Relaxed structures: I41/amd ZrSiO4(110) on I4/mcm RbN3(101)

2 cells of ZrSiO4(110) on 2 of RbN3(101), with [001] along [010]; the film is strained by +4.4% and +3.4% in the plane and −4.3% along its normal. The learned potential PET-MAD placed the film on the substrate, for up to three pairs of terminations. DFT then relaxed up to 6 Å on each side of the interface, with the rest of the substrate held and the rest of the film rigid, and the same atoms of each slab alone.

The interface (48 N, 64 O, 16 Rb, 16 Si and 16 Zr atoms), relaxed in r2SCAN+rVV10:
160
Lattice="3.4005 5.2499 0 -8.1051 5.2499 0 0 0 51.84" pbc="T T F"
N -3.199 2.929 6.803
N -0.786 7.941 7.375
N -1.792 7.692 7.954
Rb -1.526 4.804 8.243
Rb -3.767 9.748 8.363
N 1.508 5.396 9.034
N -4.399 5.532 9.07
N 1.501 6.443 9.568
N -4.386 6.544 9.658
N -1.9 2.239 10.11
N -4.384 7.564 10.251
Rb -4.815 3.124 10.825
Rb 0.875 3.181 10.907
N -6.877 5.437 11.283
N -1.071 5.417 11.336
N -7.741 5.02 11.963
N -1.957 5.003 11.986
N -2.843 4.587 12.638
N 2.902 4.604 12.645
Rb -2.48 1.607 13.226
Rb -4.832 6.856 13.226
N 0.396 2.473 13.78
N -1.956 7.723 13.78
N -5.357 3.47 14.418
N 0.396 3.47 14.418
N -5.357 4.466 15.055
N 0.396 4.466 15.055
Rb -0.128 0.083 15.609
Rb -2.48 5.333 15.609
N -2.095 2.353 16.163
N -4.447 7.603 16.163
N -3.004 1.946 16.8
N -5.357 7.196 16.8
N -6.266 6.788 17.438
N -0.513 6.788 17.438
Rb -5.881 3.809 17.992
Rb -0.128 3.809 17.992
N -3.004 4.676 18.546
N 2.748 4.676 18.546
N -0.652 0.422 19.183
N -3.004 5.672 19.183
N -0.652 1.419 19.82
N -3.004 6.669 19.82
Rb -3.528 2.285 20.375
Rb -5.881 7.535 20.375
N -5.484 4.556 20.922
N 0.245 4.559 20.927
N -6.378 4.137 21.566
N -0.629 4.128 21.591
N -3.87 8.968 22.206
N -1.503 3.699 22.251
Rb -3.506 6.014 22.731
Rb 2.251 5.981 22.717
N -6.411 6.815 23.352
N -0.671 6.808 23.439
N -4.024 2.643 23.916
N 1.68 2.634 23.862
N -3.977 3.712 24.391
N 1.666 3.69 24.37
Rb -1.1 4.443 25.347
Rb -3.449 9.67 25.299
N -5.211 7.051 26.946
N -4.112 7.445 26.922
N -6.306 6.65 26.968
O -5.188 3.633 27.516
O 2.856 5.241 27.481
O 0.4 3.766 27.613
O -2.72 5.1 27.586
Si -3.982 4.389 28.362
Si 1.68 4.474 28.362
Zr 0.08 1.796 28.512
Zr -2.395 7.062 28.508
O -3.741 3.019 29.28
O -4.295 5.789 29.262
O 1.463 5.846 29.289
O -6.095 8.332 29.261
O -1.318 5.85 29.844
O -0.981 3.01 29.858
O -7.053 5.84 29.851
O -3.354 8.268 29.858
Si -1.151 4.434 30.678
Zr -5.201 7.06 30.682
Zr 0.552 7.059 30.697
Si -3.503 9.682 30.702
O -2.483 4 31.527
O -5.572 4.873 31.53
O 0.18 4.872 31.527
O -4.833 9.243 31.534
O -1.31 1.36 32.088
O 1.367 2.247 32.075
O -3.667 6.62 32.077
O -0.99 7.507 32.084
Si 0.027 1.809 32.919
Zr -4.028 4.433 32.921
Zr 1.725 4.433 32.921
Si -2.325 7.059 32.919
O 0.156 0.402 33.758
O -0.104 3.216 33.757
O -2.196 5.652 33.758
O -2.457 8.466 33.757
O -2.981 3.216 34.318
O -5.073 5.653 34.318
O 0.68 5.653 34.318
O -5.333 8.466 34.318
Zr -1.148 4.437 35.156
Si -5.203 7.06 35.157
Si 0.55 7.06 35.157
Zr -3.501 9.687 35.156
O -1.513 2.265 35.994
O -6.54 6.604 35.995
O -0.787 6.604 35.995
O -3.865 7.515 35.994
O -5.363 3.979 36.552
O 0.39 3.979 36.552
O -2.688 4.89 36.553
O 3.065 4.89 36.553
Zr 0.024 1.808 37.392
Si -4.026 4.434 37.39
Si 1.727 4.434 37.39
Zr -2.328 7.058 37.392
O -3.897 3.027 38.229
O 1.856 3.027 38.229
O -4.157 5.841 38.228
O 1.596 5.841 38.228
O -1.021 3.028 38.789
O -7.034 5.841 38.789
O -1.281 5.841 38.789
O -3.373 8.278 38.789
Si -1.15 4.435 39.628
Zr -5.201 7.062 39.627
Zr 0.552 7.062 39.627
Si -3.503 9.685 39.628
O -2.485 3.983 40.469
O -5.568 4.888 40.468
O 0.184 4.888 40.468
O -4.837 9.233 40.469
O -1.3 1.367 41.017
O 1.351 2.256 41.013
O -3.652 6.617 41.017
O -1.002 7.506 41.013
Si 0.027 1.811 41.856
Zr -4.029 4.433 41.868
Zr 1.724 4.433 41.868
Si -2.325 7.061 41.856
O 0.191 0.394 42.697
O -0.14 3.231 42.692
O -2.161 5.644 42.697
O -2.492 8.481 42.692
O -3.187 3.182 43.299
O -4.873 5.686 43.299
O 0.88 5.686 43.299
O -5.539 8.432 43.299
Zr -1.145 4.441 44.011
Zr -3.497 9.691 44.011
Si -5.201 7.063 44.228
Si 0.552 7.063 44.228
O -1.646 2.65 45.006
O -6.4 6.224 45.01
O -0.647 6.224 45.01
O -3.998 7.9 45.006

The strained slab of I41/amd ZrSiO4(110) alone (64 O, 16 Si and 16 Zr atoms), relaxed in r2SCAN+rVV10:
96
Lattice="3.4005 5.2499 0 -8.1051 5.2499 0 0 0 30.72" pbc="T T F"
O -5.227 3.598 6.642
O 0.525 3.598 6.643
O -2.814 5.262 6.642
O 2.938 5.262 6.642
Si -4.021 4.43 7.42
Si 1.732 4.43 7.42
Zr 0.031 1.804 7.621
Zr -2.321 7.054 7.621
O -3.69 3.057 8.344
O -4.35 5.805 8.344
O 1.403 5.805 8.343
O -6.042 8.307 8.344
O -0.984 3.013 8.945
O -7.059 5.848 8.944
O -1.306 5.848 8.944
O -3.336 8.263 8.945
Si -1.145 4.431 9.783
Zr -5.196 7.056 9.768
Zr 0.557 7.056 9.768
Si -3.497 9.681 9.783
O -2.474 3.995 10.622
O -5.568 4.867 10.621
O 0.185 4.867 10.621
O -4.826 9.245 10.622
O -1.304 1.36 11.163
O 1.368 2.252 11.164
O -3.656 6.61 11.163
O -0.984 7.502 11.163
Si 0.033 1.806 12.005
Zr -4.022 4.43 12.007
Zr 1.731 4.43 12.007
Si -2.319 7.056 12.005
O 0.162 0.399 12.844
O -0.098 3.213 12.843
O -2.191 5.649 12.844
O -2.451 8.463 12.843
O -2.975 3.213 13.404
O -5.067 5.65 13.404
O 0.685 5.65 13.404
O -5.328 8.463 13.404
Zr -1.143 4.434 14.242
Si -5.197 7.057 14.243
Si 0.556 7.057 14.243
Zr -3.495 9.684 14.242
O -1.507 2.263 15.08
O -6.534 6.601 15.081
O -0.781 6.601 15.081
O -3.859 7.512 15.08
O -5.357 3.976 15.638
O 0.396 3.976 15.638
O -2.682 4.887 15.639
O 3.071 4.887 15.639
Zr 0.03 1.805 16.478
Si -4.02 4.431 16.477
Si 1.733 4.431 16.477
Zr -2.322 7.055 16.478
O -3.891 3.024 17.315
O 1.862 3.024 17.315
O -4.151 5.838 17.314
O 1.602 5.838 17.314
O -1.015 3.025 17.875
O -7.028 5.838 17.875
O -1.275 5.838 17.875
O -3.367 8.275 17.875
Si -1.144 4.432 18.714
Zr -5.195 7.059 18.713
Zr 0.558 7.059 18.713
Si -3.497 9.682 18.714
O -2.479 3.98 19.555
O -5.563 4.885 19.554
O 0.19 4.885 19.554
O -4.831 9.23 19.555
O -1.294 1.364 20.103
O 1.356 2.253 20.099
O -3.646 6.614 20.103
O -0.996 7.503 20.099
Si 0.033 1.808 20.942
Si -2.32 7.058 20.942
Zr -4.023 4.43 20.954
Zr 1.73 4.43 20.954
O 0.197 0.391 21.783
O -0.134 3.228 21.778
O -2.155 5.641 21.783
O -2.487 8.478 21.778
O -3.181 3.179 22.385
O -4.867 5.683 22.385
O 0.886 5.683 22.385
O -5.533 8.429 22.385
Zr -1.139 4.438 23.097
Zr -3.491 9.688 23.097
Si -5.195 7.06 23.314
Si 0.558 7.06 23.314
O -1.64 2.647 24.092
O -6.395 6.222 24.096
O -0.642 6.222 24.096
O -3.992 7.897 24.092

The interface (48 N, 64 O, 16 Rb, 16 Si and 16 Zr atoms), relaxed in r2SCAN+rVV10:
160
Lattice="3.4005 5.2499 0 -8.1051 5.2499 0 0 0 50.4" pbc="T T F"
Rb -1.238 1.182 6.523
N 2.165 3.607 6.874
N -3.223 3.016 7.205
N 1.46 2.994 7.579
N -4.164 2.733 7.849
N 0.737 2.375 8.278
N -1.706 7.695 8.489
Rb -1.553 4.756 8.949
Rb -3.715 9.84 8.962
N 1.428 5.586 9.348
N -4.315 5.482 9.706
N -1.959 1.299 10.027
N -4.318 6.522 10.243
N -1.947 2.257 10.705
N -4.326 7.566 10.792
Rb 0.926 3.149 11.301
Rb -1.435 8.364 11.411
N -6.813 5.402 11.922
N -1.054 5.392 11.925
N -7.709 4.993 12.563
N -1.956 4.993 12.563
N -2.866 4.586 13.2
N 2.887 4.586 13.2
Rb -2.48 1.607 13.754
Rb -4.832 6.856 13.754
N 0.396 2.473 14.309
N -1.956 7.723 14.309
N -5.357 3.47 14.946
N 0.396 3.47 14.946
N -5.357 4.466 15.583
N 0.396 4.466 15.583
Rb -0.128 0.083 16.137
Rb -2.48 5.333 16.137
N -2.095 2.353 16.691
N -4.447 7.603 16.691
N -3.004 1.946 17.329
N -5.357 7.196 17.329
N -6.266 6.788 17.966
N -0.513 6.788 17.966
Rb -5.881 3.809 18.52
Rb -0.128 3.809 18.52
N -3.004 4.676 19.074
N 2.748 4.676 19.074
N -0.652 0.422 19.711
N -3.004 5.672 19.711
N -0.646 1.405 20.357
N -3.002 6.656 20.357
Rb -5.86 7.533 20.834
Rb -0.1 7.51 20.853
N 0.282 4.53 21.531
N -5.463 4.562 21.511
N -0.68 4.142 22.082
N -2.984 9.37 22.102
N -1.644 3.755 22.642
N -3.901 8.93 22.69
Rb -3.713 6.051 23.474
Rb 2.394 5.827 23.638
N -0.633 6.908 23.721
N -6.433 7.131 23.724
N -0.525 7.699 24.558
N -6.224 7.806 24.637
Rb -1.258 4.558 25.315
N -3.804 3.278 25.396
N 2.105 3.283 25.55
O 0.068 1.732 26.315
O -2.36 6.909 26.266
O -4.81 5.552 26.497
O 1.03 5.596 26.477
Si -1.081 0.984 27.226
Si -3.515 6.226 27.214
Zr -5.077 3.519 27.274
Zr 0.818 3.488 27.377
O -3.092 4.807 28.016
O 2.668 4.819 28.081
O -3.605 7.619 28.141
O -1.221 2.366 28.169
O -0.632 7.595 28.604
O -6.071 4.744 28.721
O -0.326 4.773 28.662
O -6.337 7.567 28.689
Zr -2.172 3.615 29.499
Si -6.2 6.157 29.54
Si -0.473 6.197 29.479
Zr -4.504 8.859 29.529
O -1.821 5.779 30.321
O 0.843 6.646 30.342
O -7.555 5.766 30.366
O -4.88 6.623 30.372
O -0.644 3.144 30.917
O -3.722 4.022 30.894
O 2.038 4.025 30.904
O -3 8.389 30.931
Zr -1.001 0.957 31.747
Si -5.051 3.583 31.746
Si 0.702 3.583 31.746
Zr -3.353 6.207 31.747
O 0.831 2.176 32.584
O -5.182 4.99 32.583
O 0.57 4.99 32.583
O -1.522 7.426 32.584
O -2.046 2.177 33.144
O -2.306 4.99 33.145
O -4.399 7.427 33.144
O -4.659 10.24 33.145
Si -2.176 3.584 33.983
Zr -6.226 6.211 33.982
Zr -0.474 6.211 33.982
Si -4.528 8.834 33.983
O -3.513 3.128 34.821
O -0.838 4.039 34.82
O -5.865 8.378 34.821
O -3.19 9.289 34.82
O 0.339 1.414 35.379
O -4.688 5.753 35.378
O 1.065 5.753 35.378
O -2.013 6.664 35.379
Si -0.999 0.958 36.217
Zr -5.054 3.582 36.218
Zr 0.699 3.582 36.218
Si -3.351 6.208 36.217
O -1.13 2.365 37.054
O -3.222 4.801 37.055
O 2.531 4.801 37.055
O -3.482 7.615 37.054
O -6.099 4.802 37.615
O -0.346 4.802 37.615
O -6.359 7.615 37.616
O -0.606 7.615 37.616
Zr -2.174 3.586 38.453
Si -6.229 6.209 38.454
Si -0.476 6.209 38.454
Zr -4.526 8.836 38.453
O -7.563 5.757 39.295
O -1.81 5.757 39.295
O -4.894 6.662 39.294
O 0.859 6.662 39.294
O -0.625 3.141 39.843
O -3.728 4.03 39.839
O 2.025 4.03 39.839
O -2.977 8.39 39.843
Zr -1.002 0.957 40.694
Si -5.051 3.585 40.683
Si 0.701 3.585 40.683
Zr -3.354 6.207 40.694
O 0.866 2.168 41.523
O -5.218 5.005 41.518
O 0.535 5.005 41.518
O -1.486 7.418 41.523
O -1.846 2.21 42.126
O -2.512 4.956 42.125
O -4.198 7.46 42.126
O -4.864 10.206 42.125
Zr -6.223 6.215 42.837
Zr -0.47 6.215 42.837
Si -2.174 3.587 43.054
Si -4.526 8.837 43.054
O -3.373 2.749 43.836
O -6.724 4.424 43.832
O -0.971 4.424 43.832
O -5.726 7.998 43.836
